Relaxed structures from a DFT study of F on C's site at the C core of the basal 90° Shockley partial in SiC (P63mc)

They can include metastable forms and reference structures, such as a clean host or a free molecule. Learned potentials proposed many of the starting structures, and made any amorphous part.

The defect in the dipole's cell (C447FSi448, charge -1), relaxed in r2SCAN:
896
Lattice="19.5527 -20.1928 -1.5565 17.7566 20.1928 1.5522 0 0 12.3107" pbc="T T T"
Si 8.986 -2.374 -0.152
C 17.576 -17.965 -0.02
Si 19.368 -17.342 -0.016
C 19.453 -15.448 -0.016
Si 15.939 -14.795 -0.015
Si 21.243 -14.823 -0.017
C 15.971 -12.905 -0.013
C 21.283 -12.92 -0.016
Si 14.207 -12.274 -0.011
Si 19.513 -12.287 -0.015
Si 24.854 -12.315 -0.019
C 14.207 -10.402 -0.01
C 19.522 -10.395 -0.013
C 24.867 -10.401 -0.015
Si 12.432 -9.79 -0.009
Si 17.743 -9.764 -0.011
Si 23.086 -9.757 -0.014
Si 28.434 -9.766 -0.016
C 12.417 -7.92 -0.012
C 17.723 -7.873 -0.009
C 23.078 -7.846 -0.011
C 28.444 -7.835 -0.01
Si 8.884 -7.342 -0.013
Si 14.174 -7.28 -0.007
Si 19.492 -7.24 -0.01
Si 24.86 -7.2 -0.01
Si 30.236 -7.21 -0.018
C 8.889 -5.485 -0.027
C 14.134 -5.405 -0.005
C 19.44 -5.351 -0.009
C 24.832 -5.287 -0.005
C 30.262 -5.291 -0.023
Si 10.651 -4.885 -0.007
Si 5.414 -4.793 -0.008
Si 15.876 -4.745 -0.006
Si 21.204 -4.706 -0.011
Si 32.083 -4.691 -0.014
Si 26.621 -4.62 0.029
C 10.656 -3.057 -0.005
C 5.499 -2.913 0.003
C 15.775 -2.856 -0.002
C 21.093 -2.811 -0.015
C 32.163 -2.785 -0.02
Si 13.984 -2.251 0.004
Si 3.785 -2.229 0.005
Si 19.272 -2.197 -0.011
Si 24.645 -2.117 0.01
Si 30.376 -2.109 -0.032
C 13.764 -0.366 0.021
C 3.972 -0.335 0.023
C 19.075 -0.312 -0.014
C 36 -0.304 -0.013
C 26.567 -2.685 0.089
Si 11.941 0.211 0.066
Si 5.812 0.268 0.058
Si 27.171 0.537 0.369
Si 9.226 0.199 1.061
Si 25.081 0.535 1.402
C 8.93 2.053 1.447
C 20.228 -17.978 1.525
C 22.118 -15.464 1.524
C 16.805 -15.432 1.523
Si 23.92 -14.853 1.521
Si 18.584 -14.807 1.522
C 13.326 -12.882 1.528
C 18.623 -12.911 1.523
C 23.953 -12.94 1.521
Si 16.857 -12.28 1.525
Si 22.179 -12.296 1.523
C 11.551 -10.409 1.532
C 16.861 -10.397 1.527
C 22.192 -10.395 1.525
C 27.541 -10.414 1.523
Si 9.774 -9.804 1.532
Si 15.086 -9.774 1.53
Si 20.41 -9.762 1.527
Si 25.763 -9.759 1.524
C 9.768 -7.94 1.527
C 15.065 -7.893 1.53
C 20.393 -7.862 1.529
C 25.764 -7.835 1.528
Si 11.537 -7.329 1.534
Si 16.826 -7.254 1.53
Si 22.169 -7.226 1.528
Si 27.551 -7.191 1.533
C 11.519 -5.476 1.536
C 6.276 -5.431 1.526
C 16.777 -5.371 1.531
C 22.122 -5.332 1.53
C 27.559 -5.27 1.545
Si 8.048 -4.842 1.5
Si 13.247 -4.783 1.535
Si 18.53 -4.725 1.53
Si 23.894 -4.677 1.532
Si 29.386 -4.658 1.53
C 2.888 -2.865 1.537
C 8.131 -2.933 1.468
C 13.167 -2.895 1.54
C 18.422 -2.834 1.528
C 23.78 -2.782 1.533
C 29.456 -2.76 1.53
Si 6.418 -2.254 1.51
Si 11.388 -2.316 1.534
Si 16.619 -2.214 1.534
Si 21.942 -2.175 1.53
Si 33.117 -2.174 1.523
C 6.737 -0.411 1.502
C 1.327 -0.314 1.54
C 16.431 -0.329 1.528
C 21.699 -0.293 1.527
C 33.357 -0.281 1.496
Si 3.133 0.307 1.545
Si 14.617 0.284 1.545
Si 19.899 0.328 1.535
Si 35.158 0.336 1.518
Si 29.926 0.394 1.521
C 3.342 2.201 1.538
C 14.398 2.18 1.532
C 19.729 2.221 1.538
Si 10.753 2.727 1.525
Si 5.17 2.808 1.53
Si 16.16 2.822 1.536
Si 21.47 2.865 1.538
Si 31.857 2.894 1.54
C 10.677 4.64 1.528
C 5.242 4.706 1.532
C 16.072 4.714 1.538
C 21.398 4.751 1.544
C 31.921 4.78 1.541
Si 7.057 5.295 1.521
Si 12.465 5.302 1.537
Si 17.84 5.356 1.54
Si 28.427 5.459 1.548
C 7.079 7.221 1.532
C 12.441 7.218 1.539
C 17.8 7.252 1.543
C 28.427 7.323 1.545
Si 10.653 7.845 1.538
Si 16.013 7.868 1.542
Si 21.343 7.89 1.547
C 10.658 9.767 1.541
C 16.008 9.764 1.543
C 21.331 9.769 1.547
C 26.644 9.777 1.548
Si 14.23 10.398 1.543
Si 19.56 10.399 1.545
Si 24.869 10.388 1.547
C 14.252 12.306 1.545
C 19.575 12.29 1.545
C 24.869 12.256 1.545
Si 16.042 12.929 1.545
Si 21.352 12.906 1.545
C 16.096 14.823 1.547
C 21.394 14.787 1.547
Si 17.892 15.451 1.548
Si 16.254 17.994 1.547
Si 27.663 -2.094 1.605
C 11.043 -0.44 1.575
C 30.083 2.288 1.556
C 24.912 2.387 1.55
Si 26.663 2.992 1.601
C 26.666 4.847 1.574
Si 23.148 5.405 1.552
C 23.12 7.284 1.55
Si 26.652 7.917 1.552
C 18 17.347 1.551
C 28.156 -0.24 1.735
Si 24.685 -2.12 3.042
C 24.414 -0.237 2.999
C 30.819 -0.25 3.012
Si 5.85 0.257 3.014
Si 22.556 0.36 3.047
Si 32.562 0.36 3.048
C 6.07 2.148 3.045
Si 7.931 2.68 3.005
C 7.961 4.614 3.041
C 17.572 -17.964 3.059
Si 19.365 -17.34 3.06
C 19.45 -15.447 3.061
Si 15.949 -14.781 3.063
Si 21.24 -14.823 3.06
C 15.977 -12.896 3.065
C 21.281 -12.92 3.061
Si 14.209 -12.275 3.068
Si 19.511 -12.287 3.063
Si 24.858 -12.317 3.057
C 14.208 -10.404 3.07
C 19.521 -10.395 3.066
C 24.869 -10.402 3.062
Si 12.434 -9.792 3.072
Si 17.742 -9.765 3.067
Si 23.087 -9.758 3.064
Si 28.435 -9.766 3.064
C 12.421 -7.926 3.072
C 17.722 -7.874 3.069
C 23.079 -7.846 3.067
C 28.444 -7.834 3.073
Si 8.888 -7.335 3.062
Si 14.176 -7.279 3.069
Si 19.49 -7.241 3.068
Si 24.861 -7.202 3.067
Si 30.236 -7.21 3.074
C 8.894 -5.471 3.055
C 14.138 -5.407 3.069
C 19.438 -5.353 3.07
C 24.834 -5.291 3.068
C 30.264 -5.292 3.082
Si 10.661 -4.863 3.077
Si 5.425 -4.786 3.065
Si 15.878 -4.743 3.071
Si 21.201 -4.708 3.068
Si 32.089 -4.699 3.072
Si 26.624 -4.623 3.074
C 10.65 -3.001 3.086
C 5.523 -2.9 3.054
C 15.782 -2.855 3.07
C 21.085 -2.816 3.068
C 32.182 -2.804 3.075
C 26.574 -2.69 3.076
Si 8.925 -2.546 3.076
Si 3.802 -2.229 3.063
Si 13.991 -2.238 3.081
Si 19.266 -2.199 3.071
Si 30.413 -2.113 3.067
C 13.785 -0.359 3.051
C 4.006 -0.338 3.054
C 19.053 -0.315 3.067
C 35.996 -0.301 3.069
Si 11.904 0.205 3.123
Si 0.501 0.322 3.084
Si 17.25 0.308 3.075
C 11.684 2.116 3.061
C 17.073 2.203 3.076
C 22.357 2.247 3.079
C 32.708 2.255 3.072
C 27.527 2.377 3.147
Si 2.486 2.83 3.083
Si 13.46 2.776 3.075
Si 18.825 2.842 3.075
Si 24.071 2.93 3.1
Si 34.484 2.871 3.071
Si 29.277 2.999 3.091
C 13.383 4.679 3.075
C 18.743 4.731 3.079
C 24.032 4.802 3.101
C 29.3 4.851 3.082
Si 9.762 5.26 3.07
Si 15.158 5.332 3.079
Si 20.501 5.374 3.082
Si 25.783 5.446 3.108
Si 31.07 5.437 3.08
C 9.759 7.197 3.075
C 15.124 7.238 3.08
C 20.465 7.264 3.084
C 25.771 7.312 3.095
Si 7.981 7.854 3.072
Si 13.332 7.852 3.08
Si 18.684 7.879 3.082
Si 23.995 7.907 3.089
Si 29.311 7.921 3.085
C 13.333 9.762 3.081
C 18.674 9.767 3.083
C 23.986 9.774 3.085
Si 11.554 10.413 3.08
Si 16.9 10.399 3.082
Si 22.216 10.399 3.084
C 11.57 12.34 3.084
C 16.921 12.298 3.083
C 22.226 12.282 3.084
Si 13.368 12.948 3.082
Si 18.703 12.921 3.084
Si 24.001 12.886 3.082
C 13.412 14.849 3.083
C 18.756 14.81 3.086
Si 20.543 15.436 3.086
Si 15.223 15.466 3.085
C 15.327 17.365 3.085
Si 18.91 17.983 3.089
F 8.895 -0.799 3.228
Si 27.876 0.564 3.441
Si 29.969 0.54 4.469
C 8.811 2.029 4.543
C 20.229 -17.978 4.594
C 22.118 -15.465 4.595
C 16.803 -15.434 4.601
Si 23.921 -14.854 4.591
Si 18.582 -14.808 4.601
C 13.323 -12.889 4.607
C 18.622 -12.912 4.602
C 23.953 -12.94 4.594
Si 16.857 -12.279 4.605
Si 22.179 -12.296 4.598
C 11.551 -10.41 4.61
C 16.861 -10.397 4.607
C 22.192 -10.395 4.602
C 27.54 -10.415 4.599
Si 9.775 -9.805 4.608
Si 15.085 -9.772 4.608
Si 20.411 -9.761 4.604
Si 25.763 -9.757 4.601
C 9.77 -7.942 4.601
C 15.064 -7.89 4.61
C 20.395 -7.86 4.606
C 25.763 -7.832 4.606
Si 11.535 -7.321 4.611
Si 16.825 -7.253 4.609
Si 22.172 -7.223 4.606
Si 27.546 -7.182 4.612
C 6.256 -5.456 4.604
C 11.522 -5.464 4.614
C 16.775 -5.371 4.611
C 22.128 -5.326 4.607
C 27.536 -5.246 4.624
Si 8.022 -4.884 4.607
Si 13.259 -4.784 4.614
Si 18.527 -4.725 4.609
Si 23.905 -4.67 4.605
Si 29.34 -4.607 4.607
C 8.057 -3.032 4.583
C 2.904 -2.858 4.609
C 13.199 -2.922 4.618
C 18.416 -2.834 4.61
C 23.813 -2.767 4.597
C 29.338 -2.633 4.602
Si 6.386 -2.279 4.6
Si 11.437 -2.27 4.634
Si 16.611 -2.216 4.614
Si 21.952 -2.173 4.6
Si 33.128 -2.175 4.605
C 11.309 -0.484 4.628
C 6.582 -0.387 4.569
C 1.374 -0.315 4.619
C 16.41 -0.332 4.615
C 21.698 -0.293 4.577
C 33.358 -0.283 4.602
Si 3.213 0.295 4.631
Si 14.583 0.275 4.619
Si 19.894 0.327 4.598
Si 35.157 0.337 4.609
Si 25.12 0.387 4.598
C 3.373 2.188 4.619
C 14.395 2.175 4.615
C 19.722 2.22 4.613
C 24.959 2.285 4.631
C 30.14 2.39 4.619
Si 10.709 2.636 4.599
Si 5.21 2.768 4.619
Si 16.156 2.817 4.615
Si 21.462 2.865 4.615
Si 31.891 2.937 4.614
C 10.657 4.596 4.607
C 5.258 4.68 4.613
C 16.073 4.711 4.616
C 21.395 4.752 4.62
C 26.663 4.834 4.65
C 31.94 4.809 4.616
Si 7.068 5.278 4.596
Si 12.453 5.281 4.613
Si 17.839 5.354 4.618
Si 23.141 5.418 4.628
Si 28.426 5.449 4.631
C 7.082 7.212 4.606
C 12.436 7.208 4.616
C 17.801 7.251 4.62
C 23.116 7.293 4.627
C 28.427 7.317 4.626
Si 10.654 7.845 4.614
Si 16.014 7.868 4.619
Si 21.341 7.893 4.623
Si 26.652 7.917 4.631
C 10.659 9.767 4.618
C 16.009 9.765 4.62
C 21.33 9.771 4.621
C 26.645 9.777 4.624
Si 14.231 10.401 4.619
Si 19.56 10.401 4.621
Si 24.871 10.391 4.623
C 14.253 12.309 4.621
C 19.577 12.292 4.622
C 24.871 12.262 4.621
Si 16.043 12.93 4.622
Si 21.354 12.91 4.622
C 16.097 14.824 4.623
C 21.402 14.793 4.621
Si 17.895 15.453 4.624
C 18.004 17.35 4.627
Si 16.254 17.995 4.625
Si 27.382 -2.065 4.671
Si 8.359 0.202 4.711
Si 26.669 2.973 4.674
C 26.895 -0.233 4.797
C 17.576 -17.965 6.132
Si 19.368 -17.342 6.133
C 19.453 -15.448 6.137
Si 15.939 -14.794 6.14
Si 21.242 -14.823 6.135
C 15.971 -12.905 6.142
C 21.283 -12.92 6.137
Si 14.207 -12.274 6.144
Si 19.512 -12.287 6.14
Si 24.854 -12.312 6.132
C 14.206 -10.402 6.146
C 19.522 -10.395 6.143
C 24.867 -10.399 6.139
Si 12.431 -9.789 6.15
Si 17.743 -9.764 6.145
Si 23.086 -9.756 6.141
Si 28.434 -9.766 6.139
C 17.723 -7.872 6.147
C 23.078 -7.845 6.144
C 28.444 -7.835 6.145
Si 8.889 -7.35 6.141
Si 19.491 -7.24 6.146
Si 24.86 -7.2 6.145
Si 30.236 -7.209 6.137
C 8.894 -5.505 6.133
C 19.44 -5.351 6.147
C 30.262 -5.291 6.132
Si 5.415 -4.805 6.145
Si 10.642 -4.841 6.148
Si 21.203 -4.706 6.145
Si 32.083 -4.692 6.141
C 5.503 -2.916 6.14
C 21.09 -2.811 6.142
C 32.163 -2.785 6.134
Si 8.882 -2.381 6.129
Si 19.268 -2.197 6.147
Si 30.376 -2.109 6.123
C 8.838 -0.615 6.099
C 19.061 -0.312 6.148
C 24.236 -0.262 6.102
C 36.013 -0.304 6.137
C 30.64 -0.217 6.075
Si 11.945 0.209 6.141
Si 0.506 0.322 6.147
Si 22.491 0.35 6.127
Si 32.494 0.371 6.119
C 11.688 2.121 6.148
C 22.347 2.246 6.149
Si 7.959 2.703 6.137
C 7.963 4.632 6.135
Si 9.767 5.267 6.143
Si 7.981 7.855 6.147
C 12.416 -7.919 6.152
Si 14.174 -7.277 6.152
C 14.135 -5.406 6.157
C 24.832 -5.287 6.15
Si 15.876 -4.743 6.152
Si 26.621 -4.62 6.184
C 10.62 -2.995 6.151
C 15.781 -2.856 6.158
C 26.566 -2.685 6.245
Si 3.799 -2.232 6.159
Si 13.989 -2.242 6.158
Si 24.644 -2.116 6.165
C 13.793 -0.363 6.188
C 4.065 -0.346 6.199
Si 17.24 0.308 6.159
C 6.107 2.124 6.178
C 17.069 2.203 6.158
C 32.696 2.256 6.15
C 27.515 2.354 6.226
Si 2.487 2.83 6.151
Si 13.459 2.779 6.15
Si 18.823 2.839 6.155
Si 24.066 2.935 6.153
Si 29.268 2.947 6.173
Si 34.479 2.868 6.151
C 13.384 4.682 6.154
C 18.742 4.729 6.158
C 24.029 4.804 6.159
C 29.294 4.82 6.168
Si 15.159 5.333 6.154
Si 20.501 5.373 6.16
Si 25.783 5.444 6.182
Si 31.064 5.426 6.158
C 9.761 7.202 6.151
C 15.125 7.238 6.156
C 20.465 7.263 6.161
C 25.77 7.311 6.171
Si 13.335 7.853 6.154
Si 18.684 7.878 6.159
Si 23.995 7.906 6.166
Si 29.311 7.922 6.163
C 13.335 9.762 6.156
C 18.674 9.767 6.159
C 23.985 9.773 6.162
Si 11.556 10.409 6.157
Si 16.9 10.399 6.159
Si 22.213 10.394 6.161
C 11.576 12.329 6.161
C 16.922 12.298 6.16
C 22.219 12.273 6.161
Si 13.371 12.945 6.162
Si 18.704 12.922 6.161
Si 23.991 12.872 6.16
C 13.419 14.846 6.165
C 18.759 14.812 6.161
Si 20.548 15.439 6.161
Si 15.227 15.465 6.163
C 15.334 17.363 6.164
Si 18.923 17.983 6.164
Si 5.98 0.21 6.252
Si 27.17 0.537 6.524
Si 9.347 0.202 7.548
C 8.038 -3.095 7.632
C 33.358 -0.282 7.648
Si 25.081 0.535 7.556
C 8.966 2.109 7.636
C 20.223 -17.979 7.674
Si 22.031 -17.361 7.673
C 22.115 -15.463 7.674
C 16.805 -15.432 7.677
Si 18.584 -14.808 7.676
Si 23.917 -14.848 7.667
C 13.327 -12.883 7.684
C 18.623 -12.912 7.678
C 23.953 -12.936 7.672
Si 16.857 -12.28 7.68
Si 22.178 -12.295 7.676
C 11.55 -10.412 7.688
C 16.861 -10.398 7.682
C 22.192 -10.394 7.68
C 27.54 -10.411 7.677
Si 9.775 -9.806 7.689
Si 15.086 -9.774 7.685
Si 20.409 -9.761 7.682
Si 25.762 -9.757 7.679
C 9.768 -7.944 7.685
C 15.066 -7.893 7.687
C 20.393 -7.862 7.684
C 25.764 -7.833 7.683
Si 11.529 -7.313 7.689
Si 16.826 -7.254 7.687
Si 22.169 -7.226 7.683
Si 27.551 -7.191 7.688
C 6.244 -5.471 7.686
C 11.505 -5.45 7.693
C 16.777 -5.371 7.689
C 22.122 -5.331 7.685
C 27.559 -5.27 7.7
Si 8.02 -4.908 7.668
Si 13.239 -4.774 7.69
Si 18.529 -4.724 7.687
Si 23.894 -4.677 7.687
Si 29.386 -4.658 7.686
C 2.888 -2.87 7.689
C 13.159 -2.889 7.699
C 18.418 -2.832 7.688
C 23.779 -2.782 7.689
C 29.456 -2.761 7.685
Si 6.368 -2.365 7.712
Si 11.378 -2.284 7.688
Si 16.613 -2.213 7.694
Si 21.941 -2.175 7.686
Si 33.118 -2.175 7.676
C 11.15 -0.405 7.744
C 1.339 -0.317 7.687
C 16.403 -0.329 7.711
C 21.696 -0.292 7.683
Si 3.152 0.3 7.693
Si 14.572 0.281 7.725
Si 19.894 0.328 7.691
Si 35.159 0.336 7.667
Si 29.925 0.394 7.676
C 3.348 2.193 7.691
C 14.385 2.178 7.704
C 19.727 2.221 7.693
C 30.082 2.288 7.711
C 24.912 2.387 7.705
Si 5.181 2.786 7.688
Si 10.754 2.75 7.678
Si 16.152 2.818 7.697
Si 21.469 2.865 7.693
Si 31.857 2.894 7.695
C 5.247 4.693 7.684
C 10.691 4.659 7.689
C 16.07 4.712 7.695
C 21.398 4.75 7.699
C 26.666 4.847 7.729
C 31.921 4.78 7.696
Si 7.057 5.302 7.668
Si 12.47 5.31 7.691
Si 17.838 5.354 7.696
Si 23.147 5.405 7.706
Si 28.427 5.459 7.703
C 7.078 7.227 7.682
C 12.445 7.224 7.694
C 17.8 7.251 7.697
C 23.12 7.284 7.704
C 28.427 7.323 7.7
Si 10.656 7.847 7.691
Si 16.013 7.867 7.696
Si 21.342 7.888 7.7
Si 26.652 7.918 7.707
C 10.659 9.768 7.696
C 16.008 9.764 7.698
C 21.33 9.765 7.699
C 26.645 9.778 7.702
Si 14.23 10.399 7.697
Si 19.559 10.398 7.699
Si 24.869 10.387 7.701
C 14.253 12.307 7.7
C 19.574 12.289 7.7
C 24.868 12.254 7.698
Si 16.043 12.929 7.7
Si 21.349 12.903 7.7
C 16.098 14.823 7.701
C 21.393 14.785 7.7
Si 17.896 15.451 7.7
C 18.008 17.347 7.7
Si 16.26 17.994 7.699
Si 27.663 -2.094 7.76
Si 26.663 2.992 7.756
C 6.709 -0.536 7.947
C 28.156 -0.24 7.891
C 8.225 -0.543 8.769
Si 8.787 -2.362 9.128
C 17.571 -17.965 9.213
Si 19.363 -17.341 9.214
C 19.45 -15.447 9.215
Si 15.95 -14.782 9.218
Si 21.24 -14.821 9.213
C 15.977 -12.897 9.22
C 21.282 -12.919 9.215
Si 14.209 -12.275 9.224
Si 19.511 -12.287 9.218
Si 24.854 -12.312 9.211
C 14.207 -10.403 9.225
C 19.521 -10.395 9.221
C 24.867 -10.399 9.217
Si 12.432 -9.791 9.224
Si 17.743 -9.765 9.222
Si 23.085 -9.757 9.219
Si 28.434 -9.765 9.22
C 12.418 -7.923 9.222
C 17.722 -7.874 9.225
C 23.078 -7.846 9.222
C 28.443 -7.834 9.228
Si 8.885 -7.347 9.224
Si 14.174 -7.279 9.223
Si 19.491 -7.241 9.224
Si 24.861 -7.201 9.222
Si 30.236 -7.21 9.229
C 8.881 -5.498 9.218
C 14.134 -5.404 9.224
C 19.438 -5.352 9.226
C 24.835 -5.29 9.223
C 30.264 -5.291 9.237
Si 5.403 -4.82 9.233
Si 10.615 -4.827 9.218
Si 15.875 -4.743 9.227
Si 21.202 -4.708 9.224
Si 32.09 -4.699 9.227
Si 26.624 -4.623 9.229
C 5.475 -2.947 9.246
C 10.563 -2.938 9.227
C 15.772 -2.852 9.231
C 21.085 -2.816 9.224
C 32.183 -2.804 9.229
C 26.575 -2.69 9.232
Si 3.773 -2.246 9.234
Si 13.977 -2.244 9.236
Si 19.266 -2.198 9.227
Si 24.686 -2.12 9.197
Si 30.414 -2.113 9.222
C 3.938 -0.348 9.247
C 19.052 -0.314 9.226
C 35.99 -0.302 9.217
C 24.416 -0.237 9.153
C 30.819 -0.25 9.166
Si 0.49 0.321 9.227
Si 17.248 0.311 9.237
Si 22.559 0.36 9.2
Si 32.563 0.36 9.201
C 6.052 2.135 9.218
C 11.666 2.122 9.249
C 17.074 2.205 9.234
C 22.357 2.247 9.233
C 32.709 2.254 9.227
Si 7.931 2.728 9.151
Si 13.455 2.779 9.243
Si 18.826 2.843 9.231
Si 34.484 2.87 9.224
Si 29.277 2.999 9.246
C 7.947 4.649 9.194
C 13.378 4.68 9.234
C 18.743 4.731 9.234
C 29.3 4.851 9.237
Si 9.757 5.274 9.22
Si 15.157 5.332 9.235
Si 20.501 5.374 9.237
Si 31.071 5.437 9.235
C 9.758 7.206 9.23
C 15.123 7.238 9.236
C 20.465 7.263 9.239
C 25.771 7.312 9.25
Si 7.978 7.858 9.226
Si 13.333 7.856 9.235
Si 18.684 7.878 9.237
Si 23.995 7.905 9.244
Si 29.311 7.919 9.24
C 13.333 9.765 9.237
C 18.673 9.765 9.237
C 23.984 9.771 9.24
Si 11.554 10.414 9.236
Si 16.899 10.398 9.237
Si 22.21 10.39 9.239
C 11.57 12.34 9.239
C 16.92 12.297 9.238
C 22.213 12.266 9.239
Si 13.368 12.948 9.237
Si 18.701 12.919 9.239
Si 23.985 12.863 9.238
C 13.413 14.849 9.238
C 18.754 14.808 9.24
Si 20.54 15.43 9.24
Si 15.224 15.466 9.238
C 15.329 17.364 9.236
Si 18.912 17.98 9.24
C 13.711 -0.364 9.29
Si 5.729 0.238 9.294
Si 11.835 0.22 9.318
C 27.527 2.377 9.302
Si 24.072 2.931 9.255
C 24.032 4.802 9.256
Si 25.784 5.446 9.263
Si 27.876 0.564 9.596
Si 8.26 0.211 10.482
Si 29.97 0.539 10.624
Si 23.915 -14.844 10.747
C 11.51 -5.459 10.749
Si 8.015 -4.866 10.743
C 8.038 -3.009 10.718
C 21.703 -0.293 10.73
Si 19.903 0.329 10.75
C 8.768 2.08 10.686
Si 7.057 5.295 10.748
C 20.222 -17.977 10.753
Si 22.029 -17.356 10.753
C 22.115 -15.46 10.752
C 16.804 -15.435 10.757
Si 18.584 -14.809 10.757
C 13.323 -12.889 10.762
C 18.623 -12.912 10.758
C 23.952 -12.934 10.751
Si 16.857 -12.28 10.76
Si 22.178 -12.294 10.755
C 11.551 -10.41 10.764
C 16.861 -10.397 10.762
C 22.192 -10.393 10.758
C 27.539 -10.414 10.756
Si 9.775 -9.806 10.766
Si 15.085 -9.772 10.763
Si 20.41 -9.76 10.759
Si 25.762 -9.757 10.757
C 9.768 -7.945 10.763
C 15.064 -7.89 10.763
C 20.395 -7.86 10.762
C 25.763 -7.832 10.762
Si 11.531 -7.32 10.755
Si 16.825 -7.254 10.763
Si 22.172 -7.223 10.761
Si 27.546 -7.182 10.767
C 6.254 -5.462 10.767
C 16.775 -5.37 10.765
C 22.129 -5.326 10.762
C 27.537 -5.246 10.779
Si 13.249 -4.794 10.763
Si 18.528 -4.725 10.764
Si 23.906 -4.67 10.76
Si 29.341 -4.607 10.762
C 2.883 -2.866 10.776
C 13.182 -2.915 10.768
C 18.415 -2.833 10.766
C 23.815 -2.767 10.752
C 29.339 -2.632 10.757
Si 11.412 -2.363 10.779
Si 6.355 -2.289 10.777
Si 16.611 -2.215 10.769
Si 21.955 -2.173 10.755
Si 33.128 -2.176 10.76
Si 27.382 -2.065 10.827
C 6.516 -0.395 10.84
C 1.325 -0.316 10.775
C 16.408 -0.329 10.776
C 33.357 -0.283 10.756
Si 3.131 0.303 10.79
Si 14.588 0.285 10.791
Si 35.155 0.336 10.763
Si 25.121 0.386 10.753
C 3.345 2.196 10.771
C 14.4 2.18 10.776
C 19.726 2.222 10.767
C 24.959 2.285 10.786
C 30.141 2.39 10.774
Si 10.674 2.674 10.758
Si 5.178 2.797 10.763
Si 16.163 2.822 10.773
Si 21.465 2.866 10.77
Si 31.892 2.936 10.769
Si 26.669 2.973 10.83
C 10.649 4.614 10.766
C 5.245 4.699 10.762
C 16.073 4.714 10.773
C 21.396 4.752 10.775
C 26.663 4.834 10.805
C 31.941 4.808 10.772
Si 12.449 5.288 10.769
Si 17.841 5.356 10.774
Si 23.142 5.418 10.783
Si 28.426 5.448 10.787
C 7.079 7.223 10.763
C 12.435 7.212 10.772
C 17.801 7.252 10.776
C 23.117 7.292 10.782
C 28.427 7.315 10.781
Si 10.652 7.848 10.77
Si 16.014 7.868 10.774
Si 21.34 7.891 10.779
Si 26.653 7.916 10.786
C 10.658 9.769 10.774
C 16.008 9.764 10.776
C 21.328 9.767 10.779
C 26.645 9.776 10.781
Si 14.23 10.401 10.775
Si 19.557 10.397 10.777
Si 24.869 10.385 10.779
C 14.252 12.309 10.777
C 19.57 12.286 10.778
C 24.867 12.252 10.778
Si 16.042 12.929 10.777
Si 21.345 12.898 10.778
C 16.096 14.824 10.778
C 21.383 14.776 10.781
Si 17.893 15.451 10.779
C 18.002 17.348 10.78
Si 16.252 17.994 10.777
C 11.01 -0.532 10.96
C 26.896 -0.233 10.953
C 9.471 -0.556 11.615
C 30.641 -0.217 12.231
C 24.237 -0.262 12.257
Si 0.486 0.323 12.311
Si 17.264 0.312 12.306
Si 22.494 0.351 12.282
Si 32.495 0.37 12.275
C 11.677 2.11 12.298
C 6.051 2.162 12.312
C 17.079 2.206 12.309
C 22.348 2.246 12.305
C 32.697 2.256 12.306
Si 7.91 2.717 12.255
Si 13.462 2.784 12.305
Si 18.83 2.842 12.309
Si 24.066 2.935 12.309
Si 29.269 2.947 12.329
Si 34.48 2.867 12.307
C 7.95 4.638 12.291
C 13.379 4.682 12.307
C 18.745 4.731 12.313
C 24.029 4.804 12.315
C 29.294 4.82 12.324
Si 9.755 5.271 12.302
Si 15.158 5.334 12.31
Si 20.503 5.374 12.315
Si 25.783 5.444 12.337
Si 31.064 5.425 12.313
C 9.757 7.204 12.307
C 15.123 7.238 12.312
C 20.466 7.264 12.318
C 25.771 7.311 12.326
Si 7.978 7.857 12.305
Si 13.332 7.853 12.31
Si 18.684 7.879 12.316
Si 23.995 7.905 12.322
Si 29.311 7.921 12.317
C 13.334 9.761 12.313
C 18.674 9.766 12.317
C 23.985 9.771 12.319
Si 11.556 10.409 12.313
Si 16.899 10.398 12.315
Si 22.212 10.392 12.317
C 11.575 12.329 12.317
C 16.919 12.297 12.317
C 22.217 12.271 12.317
Si 13.37 12.945 12.318
Si 18.701 12.919 12.317
Si 23.991 12.869 12.317
C 13.418 14.846 12.32
C 18.752 14.809 12.319
Si 20.539 15.432 12.321
Si 15.226 15.465 12.318
C 15.334 17.363 12.319
Si 18.906 17.981 12.324
C 27.515 2.354 12.381
